Relaxed structures: F-43m ZnSe(110) on Fddd RuAl2(001)

4 cells of ZnSe(110) on 5 of RuAl2(001), with [1-10] along [310]; the film is strained by +3.0% and +0.8% in the plane and −1.2% along its normal. The learned potential PET-MAD placed the film on the substrate, for up to three pairs of terminations. DFT then relaxed up to 6 Å on each side of the interface, with the rest of the substrate held and the rest of the film rigid, and the same atoms of each slab alone.

The interface (110 Al, 55 Ru, 40 Se and 40 Zn atoms), relaxed in r2SCAN+rVV10:
245
Lattice="-7.0114 4.0471 0 -9.0918 -8.0941 0 0 0 56" pbc="T T F"
Al -10.35 -4.707 6.979
Al -5.727 -4.707 6.979
Al -12.617 -3.393 6.982
Al -7.994 -3.393 6.982
Al -8.115 -0.661 6.979
Al -3.492 -0.661 6.979
Al -10.383 0.654 6.982
Al -5.76 0.654 6.982
Al -1.137 0.654 6.982
Al -5.881 3.387 6.979
Ru -7.975 -6.074 7.181
Ru -10.363 -2.027 7.181
Ru -5.74 -2.027 7.181
Ru -8.129 2.02 7.181
Ru -3.506 2.02 7.181
Al -13.751 -5.375 9.247
Al -9.128 -5.375 9.247
Al -13.844 -2.726 9.248
Al -9.221 -2.726 9.248
Al -4.598 -2.726 9.248
Al -11.516 -1.328 9.247
Al -6.893 -1.328 9.247
Al -2.271 -1.328 9.247
Al -6.986 1.321 9.248
Al -2.363 1.321 9.248
Ru -11.483 -4.051 9.325
Ru -6.86 -4.051 9.325
Ru -9.248 -0.004 9.325
Ru -4.625 -0.004 9.325
Ru -7.014 4.043 9.325
Al -9.149 -6.76 11.454
Al -11.425 -5.385 11.453
Al -6.802 -5.385 11.453
Ru -13.793 -4.049 11.483
Ru -9.17 -4.049 11.483
Al -11.538 -2.713 11.454
Al -6.915 -2.713 11.454
Al -9.19 -1.338 11.453
Al -4.567 -1.338 11.453
Ru -11.558 -0.002 11.483
Ru -6.936 -0.002 11.483
Ru -2.313 -0.002 11.483
Al -9.303 1.334 11.454
Al -4.68 1.334 11.454
Al -6.956 2.709 11.453
Ru -10.286 -6.071 13.644
Al -12.652 -4.739 13.644
Al -8.029 -4.739 13.644
Al -14.932 -3.356 13.644
Al -10.309 -3.356 13.644
Al -5.686 -3.356 13.644
Ru -12.675 -2.024 13.644
Ru -8.052 -2.024 13.644
Ru -3.429 -2.023 13.644
Al -10.418 -0.692 13.644
Al -5.795 -0.692 13.644
Al -1.172 -0.692 13.644
Al -8.074 0.691 13.644
Al -3.451 0.691 13.644
Ru -5.817 2.023 13.644
Al -10.232 -7.403 15.837
Ru -7.975 -6.071 15.837
Al -10.341 -4.739 15.837
Al -5.718 -4.739 15.837
Al -12.62 -3.356 15.837
Al -7.997 -3.356 15.837
Ru -10.363 -2.024 15.837
Ru -5.74 -2.023 15.837
Al -8.106 -0.692 15.837
Al -3.483 -0.692 15.837
Al -10.386 0.691 15.837
Al -5.763 0.691 15.837
Ru -8.129 2.023 15.837
Ru -3.506 2.024 15.837
Al -5.872 3.356 15.837
Al -13.737 -5.379 18.03
Al -9.114 -5.379 18.03
Ru -11.48 -4.047 18.03
Ru -6.857 -4.047 18.03
Al -13.846 -2.715 18.03
Al -9.223 -2.715 18.03
Al -4.6 -2.715 18.03
Al -11.503 -1.332 18.03
Al -6.88 -1.332 18.03
Al -2.257 -1.332 18.03
Ru -9.246 0 18.03
Ru -4.623 0 18.03
Ru 0 0 18.03
Al -6.989 1.332 18.03
Al -2.366 1.332 18.03
Al -9.146 -6.762 20.223
Al -11.426 -5.379 20.223
Al -6.803 -5.379 20.223
Ru -13.792 -4.047 20.223
Ru -9.169 -4.047 20.223
Ru -4.546 -4.047 20.223
Al -11.535 -2.715 20.223
Al -6.912 -2.715 20.223
Al -9.191 -1.332 20.223
Al -4.569 -1.332 20.223
Ru -6.934 0 20.223
Ru -2.312 0 20.223
Al -9.3 1.332 20.223
Al -4.677 1.332 20.223
Al -6.957 2.715 20.223
Ru -10.286 -6.071 22.416
Al -12.652 -4.739 22.416
Al -8.029 -4.739 22.416
Al -14.932 -3.356 22.416
Al -10.309 -3.356 22.416
Al -5.686 -3.356 22.416
Ru -12.675 -2.024 22.416
Ru -8.052 -2.024 22.416
Ru -3.429 -2.023 22.416
Al -10.418 -0.692 22.416
Al -5.795 -0.692 22.416
Al -1.172 -0.692 22.416
Al -8.074 0.691 22.416
Al -3.451 0.691 22.416
Ru -5.817 2.023 22.416
Al -10.215 -7.403 24.592
Ru -12.588 -6.059 24.595
Ru -7.971 -6.062 24.614
Al -10.334 -4.734 24.627
Al -5.704 -4.742 24.627
Al -12.615 -3.356 24.617
Al -7.99 -3.358 24.609
Ru -10.364 -2.024 24.616
Ru -5.746 -2.03 24.604
Al -8.115 -0.691 24.61
Al -3.472 -0.692 24.604
Al -10.388 0.693 24.614
Al -5.768 0.691 24.596
Ru -8.133 2.021 24.597
Al -5.863 3.351 24.611
Ru -4.631 0.005 26.741
Al -2.37 1.315 26.748
Al -13.73 -5.381 26.805
Al -9.121 -5.391 26.842
Ru -6.861 -4.058 26.815
Ru -16.093 -4.049 26.779
Ru -11.473 -4.021 26.836
Al -13.846 -2.704 26.814
Al -9.214 -2.733 26.807
Al -4.604 -2.712 26.809
Al -2.268 -1.375 26.805
Al -6.877 -1.319 26.795
Ru -9.253 0.001 26.806
Al -6.971 1.353 26.79
Al -11.498 -1.353 26.864
Ru -6.899 -0.032 28.928
Ru -2.348 0.043 28.864
Al -9.151 -6.832 29.028
Al -11.475 -5.391 28.954
Ru -13.858 -4.037 28.96
Ru -4.581 -3.994 29
Al -6.889 -2.723 28.996
Al -9.235 -1.261 28.957
Al -4.554 -1.284 28.998
Al -4.676 1.274 29.013
Al -7.016 2.724 29.041
Al -6.796 -5.344 29.056
Ru -9.154 -4.06 29.078
Al -11.503 -2.738 29.185
Al -9.216 1.39 29.161
Zn -2.42 1.001 31.117
Zn -15.114 -4.001 31.21
Zn -8.801 -2.579 31.172
Se -9.293 -5.659 31.345
Se -12.592 -4.212 31.254
Zn -5.577 -3.397 31.261
Se -6.679 -1.075 31.319
Se -10.097 0.296 31.287
Zn -2.373 -1.923 32.977
Se -6.903 2.559 32.989
Zn -5.837 0.316 33.136
Zn -12.123 -2.781 33.213
Se -3.381 0.334 33.216
Se -6.151 -4.612 33.29
Se -9.688 -2.672 33.409
Zn -8.555 -4.809 33.504
Zn -11.775 -6.389 35.14
Zn -15.284 -4.438 35.096
Se -12.838 -4.158 35.134
Se -6.47 -1.045 35.127
Se -9.961 0.961 35.107
Se -9.328 -6.256 35.238
Zn -5.392 -3.286 35.196
Zn -8.902 -1.244 35.211
Zn -8.597 -4.865 37.12
Se -6.143 -4.638 37.12
Zn -12.102 -2.842 37.12
Se -9.648 -2.614 37.12
Zn -2.298 -1.83 37.12
Zn -5.803 0.193 37.12
Se -3.35 0.421 37.12
Se -6.855 2.445 37.12
Zn -11.746 -6.383 39.091
Se -9.292 -6.155 39.092
Zn -15.252 -4.359 39.091
Se -12.798 -4.132 39.092
Zn -5.447 -3.348 39.091
Zn -8.953 -1.324 39.091
Se -6.499 -1.097 39.092
Se -10.005 0.927 39.092
Zn -8.597 -4.865 41.063
Se -6.143 -4.638 41.063
Zn -12.102 -2.842 41.063
Se -9.648 -2.614 41.063
Zn -2.298 -1.83 41.063
Zn -5.803 0.193 41.063
Se -3.35 0.421 41.063
Se -6.855 2.445 41.063
Zn -11.746 -6.383 43.034
Se -9.292 -6.155 43.035
Zn -15.252 -4.359 43.034
Se -12.798 -4.132 43.035
Zn -5.447 -3.348 43.034
Zn -8.953 -1.324 43.034
Se -6.499 -1.097 43.035
Se -10.005 0.927 43.035
Zn -8.591 -4.856 44.981
Se -6.134 -4.623 45.018
Zn -12.097 -2.832 44.981
Se -9.639 -2.6 45.018
Zn -2.292 -1.821 44.981
Zn -5.798 0.203 44.981
Se -3.341 0.435 45.018
Se -6.846 2.459 45.018
Zn -11.745 -6.384 47.042
Se -9.291 -6.154 46.965
Zn -15.251 -4.361 47.042
Se -12.796 -4.131 46.965
Zn -5.446 -3.349 47.042
Zn -8.952 -1.325 47.042
Se -6.498 -1.096 46.965
Se -10.004 0.928 46.965
Zn -8.404 -4.491 48.452
Zn -11.909 -2.468 48.452
Zn -2.105 -1.456 48.452
Zn -5.611 0.568 48.452
Se -6.094 -4.537 49.066
Se -9.6 -2.513 49.066
Se -3.301 0.522 49.066
Se -6.807 2.546 49.066

The strained slab of F-43m ZnSe(110) alone (40 Se and 40 Zn atoms), relaxed in r2SCAN+rVV10:
80
Lattice="-7.0114 4.0471 0 -9.0918 -8.0941 0 0 0 32" pbc="T T F"
Se -9.246 -6.034 7.011
Se -12.751 -4.01 7.011
Se -6.453 -0.975 7.011
Se -9.958 1.048 7.011
Zn -11.555 -5.989 7.626
Zn -15.061 -3.965 7.626
Zn -5.257 -2.953 7.626
Zn -8.762 -0.93 7.626
Zn -8.598 -4.847 9.035
Zn -12.103 -2.823 9.035
Zn -2.299 -1.811 9.035
Zn -5.805 0.212 9.035
Se -6.144 -4.617 9.113
Se -9.649 -2.594 9.113
Se -3.351 0.442 9.113
Se -6.856 2.465 9.113
Zn -11.743 -6.354 11.095
Se -9.285 -6.121 11.059
Zn -15.248 -4.33 11.095
Se -12.791 -4.098 11.059
Zn -5.444 -3.318 11.095
Zn -8.95 -1.295 11.095
Se -6.492 -1.063 11.059
Se -9.998 0.961 11.059
Zn -8.599 -4.846 13.042
Se -6.145 -4.618 13.043
Zn -12.105 -2.823 13.042
Se -9.651 -2.595 13.043
Zn -2.3 -1.811 13.042
Zn -5.806 0.213 13.042
Se -3.352 0.44 13.043
Se -6.858 2.464 13.043
Zn -11.748 -6.364 15.014
Se -9.294 -6.136 15.014
Zn -15.254 -4.34 15.014
Se -12.8 -4.112 15.014
Zn -5.45 -3.329 15.014
Zn -8.955 -1.305 15.014
Se -6.502 -1.077 15.014
Se -10.007 0.946 15.014
Zn -8.599 -4.846 16.986
Se -6.145 -4.618 16.986
Zn -12.105 -2.823 16.986
Se -9.651 -2.595 16.986
Zn -2.3 -1.811 16.986
Zn -5.806 0.213 16.986
Se -3.352 0.44 16.986
Se -6.858 2.464 16.986
Zn -11.748 -6.364 18.957
Se -9.294 -6.136 18.957
Zn -15.254 -4.34 18.957
Se -12.8 -4.112 18.957
Zn -5.45 -3.329 18.957
Zn -8.955 -1.305 18.957
Se -6.502 -1.077 18.957
Se -10.007 0.946 18.957
Zn -8.593 -4.837 20.903
Se -6.136 -4.604 20.941
Zn -12.099 -2.813 20.903
Se -9.642 -2.581 20.941
Zn -2.295 -1.801 20.903
Zn -5.8 0.222 20.903
Se -3.343 0.455 20.941
Se -6.849 2.478 20.941
Se -9.293 -6.135 22.888
Se -12.799 -4.112 22.888
Se -6.5 -1.076 22.888
Se -10.006 0.947 22.888
Zn -11.747 -6.365 22.965
Zn -15.253 -4.341 22.965
Zn -5.449 -3.33 22.965
Zn -8.954 -1.306 22.965
Zn -8.406 -4.472 24.374
Zn -11.912 -2.448 24.374
Zn -2.107 -1.436 24.374
Zn -5.613 0.587 24.374
Se -6.096 -4.517 24.988
Se -9.602 -2.494 24.988
Se -3.303 0.542 24.988
Se -6.809 2.565 24.988
